Relaxed point defects in AgHg2InSe4 (Cm)

Each is one defect in a periodic cell, named by the atoms that it adds and removes. Nearby atoms may have rearranged, and its site needn't be the most stable one. Unless it was free, the lattice is the bulk crystal's, which may come from another functional.

One Se vacancy (Ag6Hg12In6Se23, charge +2), relaxed in r2SCAN+rVV10:
47
Lattice="4.5114 -6.4344 6.6884 4.5114 6.4344 6.6884 -11.2742 -6.4344 6.5613" pbc="T T T"
In -1.582 -2.164 3.046
Se -1.639 -4.325 4.595
Se -1.806 -0.002 4.6
Se -5.569 -4.201 5.377
Se 2.196 -2.084 5.495
Se 2.189 2.104 5.498
Hg 0.778 -4.265 5.639
Hg 0.606 0.009 5.709
Ag -3.301 -4.571 6.621
Ag 4.419 -2.285 6.819
Ag 4.417 2.235 6.826
Ag -3.007 -0.018 6.974
Se -3.178 -2.319 7.963
Se 4.744 -0.023 8.024
Se 4.938 -4.379 8.177
Se 4.941 4.333 8.184
Se -2.88 -6.453 8.301
Se -7.206 -6.424 8.474
Se 0.618 -4.082 8.502
Se 0.429 0.005 8.529
Hg -0.255 -6.433 8.867
Hg -8.609 -8.481 9.522
Hg -8.619 -4.365 9.525
Hg -1.046 -2.067 9.469
Hg -1.026 2.095 9.474
In 2.924 -4.28 9.724
In -5.069 -2.136 9.683
In 2.776 -0.003 9.668
In -4.943 -6.441 9.762
Se -5.117 -8.611 11.307
Se -5.129 -4.271 11.309
Se 2.868 -2.118 11.278
Se -4.895 -0.006 11.267
Se -1.064 -2.223 12.062
Se 6.786 0.011 12.231
Hg 5.289 -2.143 12.302
Hg -2.431 0.008 12.36
Hg -2.996 -9.07 12.734
Hg -3 -3.795 12.714
Ag -6.66 -0.032 13.237
Ag 1.204 -1.908 13.309
Se 1.347 -4.151 14.654
Se 5.144 -2.349 15.175
Se -2.926 -8.495 15.286
Se -2.916 -4.356 15.275
Hg -4.549 -6.407 16.225
In -0.548 -4.314 16.368

One Se vacancy (Ag6Hg12In6Se23, charge -2), loosely relaxed in r2SCAN+rVV10:
47
Lattice="4.5114 -6.4344 6.6884 4.5114 6.4344 6.6884 -11.2742 -6.4344 6.5613" pbc="T T T"
Ag -0.042 0.012 0.166
In -1.68 -2.217 3.159
Se -1.648 -0.006 4.708
Se -1.724 -4.338 4.848
Se -5.576 -4.37 5.507
Se 2.272 -2.169 5.452
Se 2.279 2.157 5.455
Hg 0.791 -0.005 5.705
Hg 0.73 -4.266 5.937
Ag -3.427 -4.96 7.113
Se -3.077 -2.295 7.986
Se 4.768 4.215 8.144
Se 4.765 -4.2 8.153
Se 4.825 -0.002 8.25
Hg -1.374 -6.428 8.369
Se -7.482 -6.436 8.51
Se 0.582 0.008 8.57
Se 0.518 -4.286 8.68
In -4.827 -6.446 9.209
Hg -8.757 -8.61 9.419
Hg -8.757 -4.269 9.42
Hg -0.85 -2.101 9.557
Hg -0.852 2.112 9.57
In -5.008 -2.189 9.692
In 2.833 -4.228 9.859
In 2.856 -0.004 9.898
Se -4.916 -8.538 11.199
Se -4.927 -4.34 11.19
Se -5.062 -0.002 11.248
Se -1.023 -6.447 11.516
Se 2.798 -2.101 11.536
Se -1.059 -2.089 12.185
Se 6.723 -0.004 12.183
Hg -2.436 -8.486 12.322
Hg -2.438 -4.4 12.291
Hg -2.712 -0.019 12.479
Hg 5.249 -2.183 12.625
Ag -6.647 -8.487 13.198
Ag -6.645 -4.378 13.213
Ag 0.903 -6.424 13.377
Ag 1.076 -1.468 13.816
Se 1.441 -4.127 14.68
Se -2.805 -8.563 15.139
Se -2.794 -4.304 15.129
Se 5.024 -2.135 15.368
Hg -4.131 -6.42 16.182
In -0.492 -4.251 16.386

One Se vacancy (Ag6Hg12In6Se23, charge +1, atomic moments summing to 0.6 μB), loosely relaxed in r2SCAN+rVV10:
47
Lattice="4.5114 -6.4344 6.6884 4.5114 6.4344 6.6884 -11.2742 -6.4344 6.5613" pbc="T T T"
In -1.582 -2.162 3.062
Se -1.63 -4.323 4.598
Se -1.827 -0.003 4.614
Se -5.53 -4.239 5.361
Se 2.193 -2.074 5.46
Se 2.185 2.092 5.467
Hg 0.792 -4.259 5.641
Hg 0.592 0.006 5.731
Ag -3.293 -4.594 6.634
Ag 4.429 -2.278 6.781
Ag 4.427 2.234 6.786
Ag -3.016 -0.017 6.999
Se -3.197 -2.325 7.955
Se 4.717 -0.02 8.016
Se 4.908 -4.371 8.171
Se 4.912 4.333 8.173
Se -2.874 -6.454 8.325
Se -7.211 -6.424 8.446
Se 0.631 -4.073 8.503
Se 0.427 0.002 8.538
Hg -0.263 -6.436 8.836
Hg -8.609 -8.481 9.477
Hg -8.619 -4.371 9.484
Hg -1.072 -2.08 9.459
Hg -1.054 2.101 9.461
In 2.923 -4.281 9.746
In -5.065 -2.14 9.732
In 2.774 -0.001 9.676
In -4.955 -6.441 9.818
Se -5.087 -8.623 11.328
Se -5.099 -4.257 11.326
Se 2.877 -2.115 11.281
Se -4.903 -0.002 11.277
Se -1.029 -2.19 12.047
Se 6.777 0.01 12.201
Hg 5.304 -2.151 12.307
Hg -2.472 0.007 12.371
Hg -2.985 -3.736 12.744
Hg -2.977 -9.133 12.761
Ag -6.673 -0.024 13.226
Ag 1.211 -1.883 13.319
Se 1.326 -4.142 14.646
Se 5.157 -2.36 15.178
Se -2.914 -8.495 15.298
Se -2.903 -4.359 15.285
Hg -4.529 -6.412 16.179
In -0.546 -4.302 16.418

One Se vacancy (Ag6Hg12In6Se23, charge -1, atomic moments summing to 0.7 μB), loosely relaxed in r2SCAN+rVV10:
47
Lattice="4.5114 -6.4344 6.6884 4.5114 6.4344 6.6884 -11.2742 -6.4344 6.5613" pbc="T T T"
In -1.712 -2.188 3.124
Se -1.625 -0.009 4.698
Se -1.739 -4.325 4.803
Se 2.282 -2.172 5.447
Se -5.54 -4.376 5.515
Se 2.286 2.17 5.452
Hg 0.818 0 5.741
Hg 0.712 -4.25 5.887
Ag 4.437 -6.433 6.821
Ag -3.382 -4.968 7.142
Se -3.072 -2.304 7.975
Se 4.771 4.229 8.149
Se 4.764 -4.228 8.154
Se 4.814 0 8.21
Se -7.392 -6.432 8.488
Se 0.464 -4.307 8.637
Se 0.562 0.001 8.566
Hg -1.491 -6.432 8.725
In -4.803 -6.443 9.277
Hg -8.739 -8.577 9.419
Hg -8.749 -4.294 9.423
Hg -0.86 -2.106 9.565
Hg -0.856 2.105 9.574
In -5.015 -2.192 9.668
In 2.795 -4.269 9.82
In 2.853 -0.01 9.865
Se -4.888 -8.515 11.177
Se -4.888 -4.36 11.168
Se -5.061 -0.001 11.24
Se 2.776 -2.123 11.492
Se -1.041 -6.445 11.567
Se -1.027 -2.07 12.196
Se 6.694 -0.001 12.171
Hg -2.416 -4.356 12.347
Hg -2.422 -8.525 12.362
Hg -2.702 -0.008 12.416
Hg 5.227 -2.186 12.581
Ag -6.638 -8.515 13.196
Ag -6.631 -4.354 13.197
Ag 0.982 -6.417 13.374
Ag 1.12 -1.453 13.84
Se 1.448 -4.115 14.674
Se -2.822 -8.566 15.143
Se -2.815 -4.304 15.137
Se 4.975 -2.124 15.33
Hg -4.176 -6.427 16.173
In -0.5 -4.249 16.36

One Ag vacancy (Ag5Hg12In6Se24, charge -1), relaxed in r2SCAN+rVV10:
47
Lattice="4.5114 -6.4344 6.6884 4.5114 6.4344 6.6884 -11.2742 -6.4344 6.5613" pbc="T T T"
In -1.597 -2.146 2.989
Se -1.609 -4.282 4.625
Se -1.682 -0.006 4.628
Se -5.695 -4.328 5.426
Se 2.258 -2.153 5.445
Se 2.252 2.143 5.45
Hg 0.848 -4.39 5.676
Hg 0.749 -0.008 5.688
Ag -3.398 -4.298 6.677
Ag -3.392 -0.004 6.721
Ag 4.501 -2.263 6.879
Ag 4.496 2.27 6.875
Se 4.809 -4.559 7.991
Se 4.802 4.565 7.99
Se -3.009 -6.435 8.108
Se -3.057 -2.16 8.123
Se 4.865 0.002 8.127
Se -7.354 -6.439 8.496
Se 0.562 -4.272 8.533
Se 0.54 0.002 8.536
Hg -8.861 -8.592 9.389
Hg -8.852 -4.287 9.397
Hg -0.727 -6.431 9.548
Hg -0.783 -2.152 9.558
Hg -0.789 2.164 9.558
In -5.041 -6.442 9.665
In 2.916 -4.305 9.677
In -5.065 -2.116 9.715
In 2.858 -0.006 9.72
Se -5.071 -8.585 11.277
Se -5.07 -4.298 11.278
Se 2.891 -2.161 11.312
Se -5.193 -0.008 11.341
Se -1.154 -6.436 12.106
Se -1.186 -2.11 12.114
Se 6.964 -0.012 12.29
Hg -2.659 -8.587 12.377
Hg -2.66 -4.284 12.382
Hg 5.343 -2.059 12.36
Hg -2.787 0 12.37
Ag 1.105 -2.14 13.374
Se 1.45 -4.282 14.811
Se -2.862 -8.582 15.181
Se -2.867 -4.297 15.183
Se 5.072 -2.162 15.221
Hg -4.22 -6.443 16.255
In -0.557 -4.337 16.403

One Hg vacancy (Ag6Hg11In6Se24, charge -2), relaxed in r2SCAN+rVV10:
47
Lattice="4.5114 -6.4344 6.6884 4.5114 6.4344 6.6884 -11.2742 -6.4344 6.5613" pbc="T T T"
Ag 0.035 0.003 0.183
In -1.638 -2.076 3.116
Se -1.58 -4.312 4.629
Se -1.309 -0.003 4.67
Se -5.641 -4.287 5.38
Se 1.868 -1.851 5.522
Se 1.893 1.84 5.524
Hg 0.955 -4.228 5.759
Ag -3.185 0.001 6.482
Ag 4.165 -2.148 6.619
Ag 4.188 2.152 6.622
Ag -3.332 -4.255 6.675
Se -3.07 -6.435 8.108
Se 4.829 -4.187 8.124
Se -3.014 -2.096 8.096
Se 4.847 -0.002 8.056
Se 4.833 4.193 8.125
Se 0.65 0.002 8.328
Se -7.416 -6.431 8.528
Se 0.536 -4.303 8.598
Hg -0.662 -1.985 9.496
Hg -0.659 1.992 9.499
Hg -8.785 -8.591 9.629
Hg -0.805 -6.438 9.584
Hg -8.787 -4.256 9.63
In -5.086 -6.444 9.675
In -5.016 -2.152 9.668
In 2.865 0 9.708
In 2.866 -4.375 9.798
Se -5.09 -8.588 11.289
Se -5.082 -4.293 11.286
Se 2.909 -2.13 11.312
Se -5.04 -0.006 11.28
Se -1.131 -2.154 12.063
Se 6.804 -0.026 12.144
Se -1.142 -6.441 12.17
Hg -2.663 -8.591 12.367
Hg -2.657 -4.29 12.368
Hg 5.412 -2.244 12.444
Hg -2.625 -0.003 12.442
Ag 1.164 -2.182 13.373
Se 1.498 -4.341 14.787
Se -2.843 -8.626 15.199
Se -2.846 -4.241 15.201
Se 5.055 -2.135 15.286
Hg -4.24 -6.432 16.1
In -0.508 -4.298 16.357

One In vacancy (Ag6Hg12In5Se24, charge -3), relaxed in r2SCAN+rVV10:
47
Lattice="4.5114 -6.4344 6.6884 4.5114 6.4344 6.6884 -11.2742 -6.4344 6.5613" pbc="T T T"
In -1.681 -2.148 3.048
Se -1.689 -4.298 4.653
Se -1.648 -0.003 4.659
Se -5.623 -4.279 5.431
Se 2.275 -2.163 5.419
Se 2.275 2.162 5.414
Hg 0.81 0 5.717
Hg 0.733 -4.253 5.786
Ag 4.47 -6.433 6.755
Ag -3.335 -4.455 6.796
Se -3.062 -2.156 8.067
Se 4.834 -0.001 8.099
Se 4.853 -4.285 8.196
Se 4.856 4.291 8.199
Se -3.459 -6.441 8.348
Se 0.555 0.002 8.535
Se -7.028 -6.434 8.589
Se 0.509 -4.325 8.569
Hg -8.53 -8.408 9.375
Hg -1.185 -6.445 9.431
Hg -8.532 -4.46 9.367
Hg -0.854 -2.143 9.547
Hg -0.856 2.152 9.549
In 2.829 -4.296 9.736
In 2.872 -0.004 9.728
In -5.027 -2.2 9.756
Se -5.049 -8.513 11.132
Se -5.055 -4.356 11.142
Se 2.823 -2.141 11.339
Se -5.002 -0.003 11.282
Se -1.182 -6.435 12.074
Se -1.119 -2.152 12.117
Se 6.71 0.001 12.117
Hg -2.738 -8.616 12.263
Hg -2.736 -4.258 12.255
Hg 5.248 -2.181 12.459
Hg -2.667 0.005 12.636
Ag -6.629 -8.638 13.201
Ag -6.639 -4.229 13.211
Ag 1.048 -6.444 13.367
Ag 1.163 -1.995 13.481
Se 1.454 -4.293 14.752
Se -2.809 -8.576 15.158
Se -2.802 -4.286 15.153
Se 5.026 -2.109 15.251
Hg -4.142 -6.424 16.093
In -0.511 -4.244 16.443

One In vacancy (Ag6Hg12In5Se24, charge -2, atomic moments summing to 0.7 μB), loosely relaxed in r2SCAN+rVV10:
47
Lattice="4.5114 -6.4344 6.6884 4.5114 6.4344 6.6884 -11.2742 -6.4344 6.5613" pbc="T T T"
Ag -0.01 0.004 0.049
In -1.68 -2.141 3.054
Se -1.694 -4.297 4.66
Se -1.658 -0.003 4.674
Se -5.63 -4.295 5.427
Se 2.282 -2.162 5.415
Se 2.283 2.16 5.409
Hg 0.824 -0.001 5.679
Hg 0.752 -4.256 5.752
Ag -3.368 -4.51 6.808
Se -3.064 -2.198 8.048
Se 4.809 0.002 8.103
Se 4.836 -4.278 8.176
Se 4.837 4.288 8.178
Se -3.415 -6.439 8.443
Se 0.54 0 8.517
Se -7.046 -6.435 8.591
Se 0.514 -4.31 8.556
Hg -8.568 -8.4 9.368
Hg -1.052 -6.435 9.439
Hg -8.57 -4.469 9.358
Hg -0.825 -2.132 9.547
Hg -0.821 2.136 9.551
In 2.833 -4.303 9.745
In -5.054 -2.207 9.749
In 2.853 -0.008 9.737
Se -5.029 -8.509 11.124
Se -5.036 -4.368 11.127
Se -4.993 -0.005 11.255
Se 2.821 -2.144 11.351
Se -1.167 -6.439 12.082
Se -1.127 -2.148 12.111
Se 6.723 0.002 12.117
Hg -2.739 -8.609 12.299
Hg -2.743 -4.27 12.296
Hg 5.27 -2.178 12.432
Hg -2.69 0.001 12.655
Ag -6.611 -8.617 13.195
Ag -6.618 -4.245 13.202
Ag 1.038 -6.433 13.423
Ag 1.125 -1.933 13.493
Se 1.452 -4.237 14.739
Se -2.828 -8.58 15.155
Se -2.823 -4.284 15.153
Se 5.025 -2.124 15.242
Hg -4.173 -6.427 16.089
In -0.539 -4.241 16.439

One interstitial Se atom (Ag6Hg12In6Se25, charge -2), loosely relaxed in r2SCAN+rVV10:
49
Lattice="4.5114 -6.4344 6.6884 4.5114 6.4344 6.6884 -11.2742 -6.4344 6.5613" pbc="T T T"
In -1.486 -2.285 3.274
Se -1.536 -4.529 4.673
Se -1.543 -0.18 4.738
Se 1.193 2.284 4.653
Se -5.571 -4.477 5.437
Se 2.399 -2.237 5.604
Hg 0.851 -4.325 5.865
Hg 1.096 0.026 5.976
Ag 2.722 3.468 6.624
Ag -3.305 -4.483 6.737
Ag -3.214 -0.187 6.807
Se 3.736 1.093 6.899
Ag 4.334 5.868 7.148
Se 4.772 -4.507 7.691
Se -2.826 -6.594 8.193
Se -2.827 -2.358 8.188
Se -7.085 -6.442 8.445
Se 5.071 3.808 8.404
Se 0.498 -0.164 8.63
Se 0.784 4.146 8.572
Se 0.881 -4.43 8.651
Hg -8.725 -4.324 8.925
Se 5.177 -1.307 9.178
In 3.055 0.222 9.233
Hg -8.682 -8.141 9.637
Hg -0.488 -6.507 9.588
Hg -0.616 2.105 9.553
In -4.872 -2.374 9.701
Hg -0.53 -2.439 9.689
In -4.826 -6.489 9.772
In 3.362 -4.371 9.941
Se -4.846 -8.658 11.331
Se 2.442 -2.193 11.283
Se -5.108 -0.226 11.347
Se -5.054 -4.407 11.382
Se -0.98 -6.531 12.152
Se -1.158 -2.291 12.217
Hg 4.726 -1.495 12.163
Hg -2.646 -0.14 12.21
Se 6.859 -0.098 12.226
Hg -2.618 -4.49 12.358
Hg -2.447 -8.7 12.525
Ag -6.56 -7.999 13.21
Ag 1.135 -2.341 13.555
Se 1.518 -4.47 14.948
Se -2.664 -8.577 15.24
Se -2.723 -4.153 15.244
Hg -4.194 -6.084 15.97
In -0.484 -4.472 16.523

One interstitial Se atom (Ag6Hg12In6Se25, charge -1, atomic moments summing to 0.7 μB), loosely relaxed in r2SCAN+rVV10:
49
Lattice="4.5114 -6.4344 6.6884 4.5114 6.4344 6.6884 -11.2742 -6.4344 6.5613" pbc="T T T"
In -1.483 -2.271 3.262
Se -1.588 -4.504 4.684
Se -1.469 -0.14 4.733
Se 1.322 2.333 4.677
Se -5.583 -4.436 5.454
Se 2.319 -2.271 5.518
Hg 0.793 -4.348 5.87
Hg 1.017 0.015 5.997
Ag 2.874 3.437 6.529
Ag -3.336 -4.489 6.773
Ag -3.188 -0.185 6.78
Se 3.599 0.9 6.837
Ag 4.547 5.872 7.117
Se 4.804 -4.486 7.734
Se -2.856 -6.614 8.195
Se -2.847 -2.351 8.174
Se -7.105 -6.44 8.424
Se 5.026 3.72 8.36
Se 0.825 4.154 8.519
Se 0.887 -4.433 8.649
Se 0.409 -0.151 8.655
Hg -8.658 -4.296 8.928
Se 5.157 -1.139 9.118
In 2.918 0.197 9.306
Hg -8.642 -8.223 9.56
Hg -0.521 -6.522 9.554
Hg -0.636 2.206 9.577
Hg -0.577 -2.491 9.69
In -4.89 -2.341 9.695
In -4.855 -6.479 9.785
In 3.366 -4.335 9.933
Se 2.474 -2.2 11.297
Se -5.084 -0.195 11.342
Se -4.862 -8.641 11.353
Se -5.066 -4.384 11.378
Se -0.952 -6.518 12.13
Se -1.152 -2.297 12.217
Hg 4.727 -1.49 12.197
Hg -2.61 -0.127 12.197
Hg -2.622 -4.504 12.326
Se 6.875 -0.12 12.308
Hg -2.453 -8.655 12.538
Ag -6.659 -8.228 13.272
Ag 1.129 -2.359 13.554
Se 1.542 -4.477 14.941
Se -2.689 -8.511 15.247
Se -2.692 -4.16 15.223
Hg -4.088 -6.049 16.186
In -0.451 -4.428 16.523

One interstitial Ag atom (Ag7Hg12In6Se24, charge +1), relaxed in r2SCAN+rVV10:
49
Lattice="4.5114 -6.4344 6.6884 4.5114 6.4344 6.6884 -11.2742 -6.4344 6.5613" pbc="T T T"
In -1.673 -2.151 3.022
Se -1.711 -4.303 4.605
Se -1.721 0.004 4.606
Se -5.675 -4.262 5.474
Se 2.306 -2.148 5.512
Se 2.057 2.09 5.478
Hg 0.608 -4.108 5.813
Hg 0.598 -0.203 5.801
Ag 4.407 2.275 6.627
Ag 4.41 6.282 6.638
Ag -3.38 -4.307 6.703
Ag -3.388 -0.02 6.711
Ag 4.568 -2.16 6.879
Se 4.836 0.098 8.046
Se -3.012 -6.445 8.098
Se 4.839 -4.411 8.055
Se -2.915 -2.162 8.056
Se 4.896 4.277 8.205
Se -7.338 -6.434 8.457
Se 0.521 0.037 8.546
Se 0.52 -4.311 8.554
Hg -8.779 -4.398 9.446
Hg -8.602 -8.567 9.508
Hg -0.812 -6.451 9.601
In -4.934 -2.149 9.578
Hg -0.718 -2.127 9.595
Hg -0.809 2.185 9.602
In -5.028 -6.44 9.654
In 2.868 -4.305 9.674
In 2.868 0.005 9.669
Se -5.111 -8.583 11.249
Se -5.021 -4.274 11.225
Se 2.763 -2.148 11.24
Se -5.026 -0.022 11.224
Ag -7.613 -2.158 11.288
Se -1.132 -2.138 12.141
Se 6.586 0.049 12.148
Hg -2.694 -8.578 12.24
Se -1.166 -6.457 12.163
Hg -2.625 -4.281 12.339
Hg -2.631 0.003 12.331
Hg 5.086 -2.139 12.458
Ag 1.15 -2.164 13.413
Se 1.501 -4.311 14.788
Se -2.826 -4.272 15.145
Se -2.827 -8.575 15.219
Se 5.031 -2.137 15.228
Hg -4.266 -6.316 16.115
In -0.517 -4.293 16.342

One interstitial Hg atom (Ag6Hg13In6Se24, charge +2), relaxed in r2SCAN+rVV10:
49
Lattice="4.5114 -6.4344 6.6884 4.5114 6.4344 6.6884 -11.2742 -6.4344 6.5613" pbc="T T T"
In -1.645 -2.148 3.011
Se -1.656 -4.298 4.591
Se -1.671 0.002 4.593
Se -5.652 -4.233 5.534
Se 2.293 -2.161 5.478
Se 1.979 2.107 5.464
Hg 0.607 -4.108 5.923
Hg 0.58 -0.258 5.913
Ag 4.39 2.192 6.586
Ag -3.312 -4.326 6.666
Ag -3.332 -0.021 6.672
Ag 4.555 -2.165 6.799
Se 4.784 -4.412 7.996
Se -2.84 -2.168 8
Se 4.807 0.071 8.007
Se -3.003 -6.441 8.097
Se 4.897 4.26 8.15
Se -7.309 -6.448 8.428
Se 0.488 -4.334 8.598
Se 0.508 0.081 8.583
Hg -8.932 -4.657 9.448
Hg -8.622 -8.548 9.479
In -4.84 -2.114 9.523
Hg -0.704 -2.105 9.609
Hg -0.849 2.233 9.65
Hg -0.862 -6.48 9.655
In -5.014 -6.418 9.66
In 2.852 -4.312 9.667
In 2.868 0.014 9.668
Se -5.092 -8.569 11.238
Se -4.968 -4.246 11.2
Se 2.711 -2.149 11.218
Se -4.984 -0.007 11.208
Hg -7.582 -2.198 11.392
Se 6.532 0.027 12.067
Hg -2.687 -8.573 12.218
Se -1.158 -6.464 12.227
Se -1.105 -2.12 12.152
Hg -2.586 -4.266 12.312
Hg -2.596 0.021 12.294
Hg 4.948 -2.114 12.539
Ag 8.883 -0.134 13.282
Ag 1.161 -2.176 13.452
Se 1.521 -4.331 14.786
Se -2.788 -4.213 15.114
Se 5.037 -2.125 15.254
Se -2.834 -8.575 15.418
Hg -4.3 -6.15 16.035
In -0.496 -4.28 16.34

One interstitial Hg atom (Ag6Hg13In6Se24, charge +1, atomic moments summing to 0.7 μB), loosely relaxed in r2SCAN+rVV10:
49
Lattice="4.5114 -6.4344 6.6884 4.5114 6.4344 6.6884 -11.2742 -6.4344 6.5613" pbc="T T T"
In -1.676 -2.149 2.989
Se -1.75 -4.288 4.573
Se -1.762 -0.008 4.572
Se -5.668 -4.231 5.455
Se 2.238 -2.142 5.51
Se 2.024 2.048 5.492
Hg 0.563 -4.125 5.792
Hg 0.541 -0.185 5.796
Ag -3.385 -4.297 6.698
Ag -3.398 -0.042 6.706
Ag 4.438 2.081 6.686
Ag 4.531 -2.161 6.767
Se -2.993 -6.446 8.056
Se 4.847 -4.34 8.098
Se -2.912 -2.166 8.068
Se 4.863 0 8.118
Se 4.9 4.255 8.179
Se -7.322 -6.456 8.432
Se 0.492 -4.286 8.551
Se 0.501 0.029 8.553
Hg -8.632 -8.563 9.519
Hg -8.754 -4.482 9.476
In -5 -6.451 9.617
Hg -0.817 -6.442 9.587
In -4.953 -2.139 9.555
Hg -0.73 -2.119 9.644
Hg -0.809 2.2 9.585
In 2.835 -4.302 9.668
In 2.845 0.003 9.672
Se -5.093 -8.576 11.215
Se -4.988 -4.309 11.194
Se 2.763 -2.15 11.238
Se -5.004 0.028 11.188
Hg -7.424 -2.177 11.559
Se -1.163 -6.464 12.146
Se -1.156 -2.122 12.181
Se 6.56 0.099 12.153
Hg -2.607 -4.296 12.311
Hg -2.62 0.049 12.286
Hg -2.734 -8.565 12.377
Hg 5.091 -2.128 12.442
Ag 1.156 -2.169 13.393
Ag 8.942 -0.025 13.391
Se 1.524 -4.316 14.744
Se -2.814 -4.249 15.128
Se -2.864 -8.59 15.203
Se 5.027 -2.126 15.2
Hg -4.185 -6.287 16.136
In -0.488 -4.262 16.299

One interstitial In atom (Ag6Hg12In7Se24, charge +3), loosely relaxed in r2SCAN+rVV10:
49
Lattice="4.5114 -6.4344 6.6884 4.5114 6.4344 6.6884 -11.2742 -6.4344 6.5613" pbc="T T T"
In -1.648 -2.151 2.991
Se -1.625 -4.301 4.567
Se -1.618 -0.008 4.576
Se 2.283 -2.173 5.353
Se -5.651 -4.213 5.527
Se 2.013 2.174 5.471
Hg 0.585 -4.058 5.967
Hg 0.599 -0.292 5.961
Ag -3.292 -4.286 6.622
Ag -3.306 -0.063 6.615
Ag 4.442 2.068 6.602
Se 4.807 -4.322 8.029
Se -2.84 -2.167 8.017
Se 4.828 -0.014 8.037
Se -3.015 -6.407 8.055
Se 4.866 4.248 8.056
Se -7.325 -6.42 8.381
Se 0.497 -4.33 8.598
Se 0.511 0.081 8.583
Hg -8.575 -8.546 9.357
Hg -8.904 -4.633 9.45
Hg -0.909 -6.453 9.641
In -5.031 -6.418 9.61
In -4.8 -2.132 9.577
Hg -0.702 -2.103 9.628
Hg -0.897 2.215 9.638
In 2.859 -4.312 9.677
In 2.87 -0.005 9.669
Se -5.098 -8.575 11.17
Se -4.973 -4.275 11.211
Se 2.671 -2.153 11.231
Se -4.978 0.002 11.21
In -7.611 -2.17 11.678
Hg -2.669 -8.561 12.035
Se 6.563 -0.029 12.124
Se -1.152 -6.472 12.218
Se -1.111 -2.121 12.168
Hg -2.576 -4.273 12.277
Hg -2.574 0.038 12.256
Hg 4.835 -2.107 12.627
Ag -6.767 -8.597 13.239
Ag 8.976 -0.012 13.324
Ag 1.151 -2.18 13.492
Se 1.507 -4.373 14.746
Se -2.812 -4.26 15.075
Se 5.013 -2.123 15.285
Se -2.874 -8.586 15.755
Hg -4.323 -6.129 16.092
In -0.515 -4.294 16.289

One interstitial In atom (Ag6Hg12In7Se24, charge +1), relaxed in r2SCAN+rVV10:
49
Lattice="4.5114 -6.4344 6.6884 4.5114 6.4344 6.6884 -11.2742 -6.4344 6.5613" pbc="T T T"
In -1.675 -2.145 2.993
Se -1.781 -4.283 4.58
Se -1.778 -0.009 4.583
Se -5.673 -4.25 5.411
Se 2.21 -2.152 5.486
Se 2.132 2.03 5.533
Hg 0.563 -4.163 5.701
Hg 0.567 -0.141 5.704
Ag -3.436 -4.286 6.725
Ag -3.436 -0.033 6.729
Ag 4.473 -2.139 6.752
Ag 4.526 2.029 6.84
Ag 4.525 -6.319 6.853
Se -2.975 -6.443 8.048
Se -2.918 -2.158 8.082
Se 4.918 -4.219 8.219
Se 4.918 -0.062 8.22
Se 4.923 4.288 8.203
Se -7.306 -6.445 8.434
Se 0.542 -4.268 8.517
Se 0.539 -0.011 8.516
Hg -8.528 -8.574 9.52
Hg -8.611 -4.384 9.517
Hg -0.778 2.125 9.545
In -4.977 -6.473 9.611
Hg -0.773 -6.393 9.552
In -4.961 -2.155 9.568
Hg -0.71 -2.136 9.636
In 2.852 -4.287 9.704
In 2.849 -0.006 9.701
Se -5.111 -8.583 11.221
Se -5.015 -4.341 11.204
Se -5.021 0.038 11.201
Se 2.81 -2.145 11.292
In -7.345 -2.148 11.761
Se -1.162 -6.472 12.105
Se -1.164 -2.141 12.171
Se 6.646 0.105 12.224
Hg -2.727 -8.578 12.317
Hg -2.62 -4.312 12.297
Hg -2.624 0.031 12.284
Hg 5.152 -2.149 12.466
Ag 1.133 -2.153 13.385
Se 1.532 -4.301 14.732
Se -2.84 -8.581 15.148
Se -2.8 -4.28 15.128
Se 5.029 -2.139 15.209
Hg -4.097 -6.35 16.208
In -0.469 -4.262 16.299

One interstitial In atom (Ag6Hg12In7Se24, charge +2, atomic moments summing to 0.7 μB), loosely relaxed in r2SCAN+rVV10:
49
Lattice="4.5114 -6.4344 6.6884 4.5114 6.4344 6.6884 -11.2742 -6.4344 6.5613" pbc="T T T"
In -1.669 -2.149 3.002
Se -1.71 -4.296 4.58
Se -1.713 -0.001 4.579
Se -5.692 -4.245 5.498
Se 2.24 -2.149 5.474
Se 2.06 2.113 5.455
Hg 0.572 -4.118 5.846
Hg 0.563 -0.197 5.852
Ag -3.379 -4.311 6.668
Ag 4.51 -2.161 6.734
Ag -3.391 -0.031 6.663
Ag 4.447 2.081 6.689
Se -2.83 -2.164 7.991
Se -3.004 -6.435 8.066
Se 4.835 -4.324 8.076
Se 4.854 -0.015 8.097
Se 4.886 4.252 8.147
Se -7.312 -6.479 8.406
Se 0.505 -4.32 8.563
Se 0.512 0.065 8.561
Hg -8.788 -4.563 9.424
Hg -8.616 -8.564 9.488
In -4.851 -2.136 9.475
In -5.01 -6.451 9.629
Hg -0.86 -6.446 9.623
Hg -0.683 -2.116 9.62
Hg -0.852 2.208 9.623
In 2.849 -4.301 9.678
In 2.856 0.002 9.68
Se -5.089 -8.577 11.227
Se -5.016 -4.261 11.169
Se 2.729 -2.149 11.249
Se -5.019 -0.017 11.166
In -7.481 -2.17 11.559
Se 6.591 0.033 12.141
Se -1.192 -6.45 12.186
Se -1.136 -2.128 12.154
Hg -2.629 -4.265 12.283
Hg -2.628 0.016 12.26
Hg -2.724 -8.567 12.357
Hg 4.991 -2.128 12.532
Ag 1.139 -2.175 13.441
Ag 8.975 -0.024 13.395
Se 1.515 -4.337 14.757
Se -2.804 -4.23 15.104
Se 5.015 -2.126 15.245
Se -2.853 -8.583 15.364
Hg -4.236 -6.186 16.11
In -0.497 -4.264 16.311
